Relaxed structures: Fm-3m Ar(100) on P63mc MgTe(10-10)

10 cells of Ar(100) on 4 of MgTe(10-10), with [011] along [0001]; the film is strained by +1.6% and −0.5% in the plane and −0.7% along its normal. The learned potential PET-MAD placed the film on the substrate, for up to three pairs of terminations. DFT then relaxed up to 6 Å on each side of the interface, with the rest of the substrate held and the rest of the film rigid, and the same atoms of each slab alone.

The interface (Ar70Mg40Te40), relaxed in r2SCAN+rVV10:
150
Lattice="0 7.4361 0 -18.2175 0 0 0 0 50.4" pbc="T T F"
Te -13.665 4.424 6.591
Te -9.111 4.424 6.591
Te -4.556 4.424 6.591
Te -0.002 4.424 6.591
Mg -13.662 6.939 7.451
Mg -9.107 6.939 7.451
Mg -4.553 6.939 7.451
Mg 0.001 6.939 7.451
Mg -15.941 3.749 8.014
Mg -11.387 3.749 8.014
Mg -6.832 3.749 8.014
Mg -2.278 3.749 8.014
Te -15.938 0.881 8.148
Te -11.383 0.881 8.148
Te -6.829 0.881 8.148
Te -2.275 0.881 8.148
Te -15.94 4.636 10.718
Te -11.386 4.636 10.718
Te -6.832 4.636 10.718
Te -2.277 4.636 10.718
Mg -15.942 7.42 10.81
Mg -11.387 7.42 10.81
Mg -6.833 7.42 10.81
Mg -2.279 7.42 10.81
Te -13.663 0.947 12.063
Te -9.109 0.947 12.063
Te -4.554 0.947 12.063
Te 0 0.947 12.063
Mg -13.663 3.738 12.063
Mg -9.109 3.738 12.063
Mg -4.554 3.738 12.063
Mg 0 3.738 12.063
Mg -13.663 0.02 14.693
Mg -9.109 0.02 14.693
Mg -4.554 0.02 14.693
Mg 0 0.02 14.693
Te -13.663 4.665 14.693
Te -9.109 4.665 14.693
Te -4.554 4.665 14.693
Te 0 4.665 14.693
Te -15.94 0.947 16.008
Te -11.386 0.947 16.008
Te -6.832 0.947 16.008
Te -2.277 0.947 16.008
Mg -15.94 3.738 16.008
Mg -11.386 3.738 16.008
Mg -6.832 3.738 16.008
Mg -2.277 3.738 16.008
Mg -15.94 0.02 18.637
Mg -11.386 0.02 18.637
Mg -6.832 0.02 18.637
Mg -2.277 0.02 18.637
Te -15.94 4.665 18.637
Te -11.386 4.665 18.637
Te -6.832 4.665 18.637
Te -2.277 4.665 18.637
Mg -13.667 3.708 19.927
Mg -9.109 3.711 19.918
Mg -4.552 3.708 19.925
Mg 0 3.7 19.92
Te -13.663 0.911 19.987
Te -9.108 0.916 19.978
Te -4.556 0.911 19.987
Te 0 0.905 19.99
Te -13.674 4.613 22.591
Te -9.109 4.62 22.576
Te -4.55 4.613 22.588
Te -0.003 4.607 22.578
Mg -13.662 0.045 22.689
Mg -9.106 0.049 22.673
Mg -4.559 0.044 22.688
Mg -0.001 0.038 22.692
Mg -11.387 3.255 23.289
Mg -6.834 3.251 23.292
Mg -15.949 3.266 23.377
Mg -2.276 3.261 23.359
Te -15.94 0.701 24.115
Te -11.377 0.718 24.091
Te -6.839 0.716 24.1
Te -2.283 0.702 24.112
Ar -16.339 4.401 26.47
Ar -1.94 4.406 26.562
Ar -9.118 3.145 26.892
Ar -12.961 5.947 27.029
Ar -5.47 5.683 27.075
Ar -13.206 2.367 27.184
Ar -9.111 6.812 27.244
Ar -4.968 2.082 27.285
Ar -1.699 0.516 27.936
Ar -16.232 0.474 27.974
Ar -18.102 3.023 29.743
Ar -11.009 1.022 29.842
Ar -10.843 4.7 29.827
Ar -7.333 2.603 30.223
Ar -3.643 6.165 30.336
Ar -7.317 6.315 30.345
Ar -14.301 6.234 30.402
Ar -3.524 2.514 30.47
Ar -14.488 2.562 30.471
Ar -18.129 6.421 30.548
Ar -16.331 0.692 33.039
Ar -12.688 0.692 33.039
Ar -9.044 0.692 33.039
Ar -5.401 0.692 33.039
Ar -1.757 0.692 33.039
Ar -16.331 4.41 33.039
Ar -12.688 4.41 33.039
Ar -9.044 4.41 33.039
Ar -5.401 4.41 33.039
Ar -1.757 4.41 33.039
Ar -18.153 2.551 35.609
Ar -14.51 2.551 35.609
Ar -10.866 2.551 35.609
Ar -7.223 2.551 35.609
Ar -3.579 2.551 35.609
Ar -18.153 6.269 35.609
Ar -14.51 6.269 35.609
Ar -10.866 6.269 35.609
Ar -7.223 6.269 35.609
Ar -3.579 6.269 35.609
Ar -16.331 0.692 38.179
Ar -12.688 0.692 38.179
Ar -9.044 0.692 38.179
Ar -5.401 0.692 38.179
Ar -1.757 0.692 38.179
Ar -16.331 4.41 38.179
Ar -12.688 4.41 38.179
Ar -9.044 4.41 38.179
Ar -5.401 4.41 38.179
Ar -1.757 4.41 38.179
Ar -18.18 2.544 40.883
Ar -14.537 2.544 40.883
Ar -10.893 2.544 40.883
Ar -7.25 2.544 40.883
Ar -3.607 2.544 40.883
Ar -18.18 6.262 40.883
Ar -14.537 6.262 40.883
Ar -10.893 6.262 40.883
Ar -7.25 6.262 40.883
Ar -3.607 6.262 40.883
Ar -16.384 0.684 43.607
Ar -12.741 0.684 43.607
Ar -9.097 0.684 43.607
Ar -5.454 0.684 43.607
Ar -1.81 0.684 43.607
Ar -16.384 4.402 43.607
Ar -12.741 4.402 43.607
Ar -9.097 4.402 43.607
Ar -5.454 4.402 43.607
Ar -1.81 4.402 43.607

The strained slab of Fm-3m Ar(100) alone (Ar70), relaxed in r2SCAN+rVV10:
70
Lattice="0 7.4361 0 -18.2175 0 0 0 0 30.24" pbc="T T F"
Ar -16.341 0.729 7.134
Ar -12.708 0.712 7.14
Ar -9.076 0.711 7.138
Ar -5.427 0.739 7.133
Ar -1.779 0.723 7.128
Ar -12.711 4.428 7.135
Ar -9.065 4.429 7.125
Ar -16.37 4.451 7.136
Ar -5.424 4.457 7.128
Ar -1.792 4.456 7.131
Ar -7.22 2.595 9.85
Ar -3.58 2.586 9.847
Ar -18.154 2.598 9.865
Ar -14.516 2.584 9.857
Ar -10.88 2.574 9.851
Ar -18.119 6.316 9.861
Ar -14.479 6.3 9.854
Ar -10.844 6.28 9.86
Ar -7.203 6.324 9.857
Ar -3.551 6.306 9.858
Ar -16.275 0.74 12.547
Ar -12.632 0.74 12.547
Ar -8.988 0.74 12.547
Ar -5.345 0.74 12.547
Ar -1.701 0.74 12.547
Ar -16.275 4.458 12.547
Ar -12.632 4.458 12.547
Ar -8.988 4.458 12.547
Ar -5.345 4.458 12.547
Ar -1.701 4.458 12.547
Ar -18.097 2.599 15.117
Ar -14.453 2.599 15.117
Ar -10.81 2.599 15.117
Ar -7.166 2.599 15.117
Ar -3.523 2.599 15.117
Ar -18.097 6.317 15.117
Ar -14.453 6.317 15.117
Ar -10.81 6.317 15.117
Ar -7.166 6.317 15.117
Ar -3.523 6.317 15.117
Ar -16.275 0.74 17.687
Ar -12.632 0.74 17.687
Ar -8.988 0.74 17.687
Ar -5.345 0.74 17.687
Ar -1.701 0.74 17.687
Ar -16.275 4.458 17.687
Ar -12.632 4.458 17.687
Ar -8.988 4.458 17.687
Ar -5.345 4.458 17.687
Ar -1.701 4.458 17.687
Ar -18.124 2.592 20.391
Ar -14.481 2.592 20.391
Ar -10.837 2.592 20.391
Ar -7.194 2.592 20.391
Ar -3.55 2.592 20.391
Ar -18.124 6.31 20.391
Ar -14.481 6.31 20.391
Ar -10.837 6.31 20.391
Ar -7.194 6.31 20.391
Ar -3.55 6.31 20.391
Ar -16.328 0.732 23.115
Ar -12.685 0.732 23.115
Ar -9.041 0.732 23.115
Ar -5.398 0.732 23.115
Ar -1.754 0.732 23.115
Ar -16.328 4.45 23.115
Ar -12.685 4.45 23.115
Ar -9.041 4.45 23.115
Ar -5.398 4.45 23.115
Ar -1.754 4.45 23.115
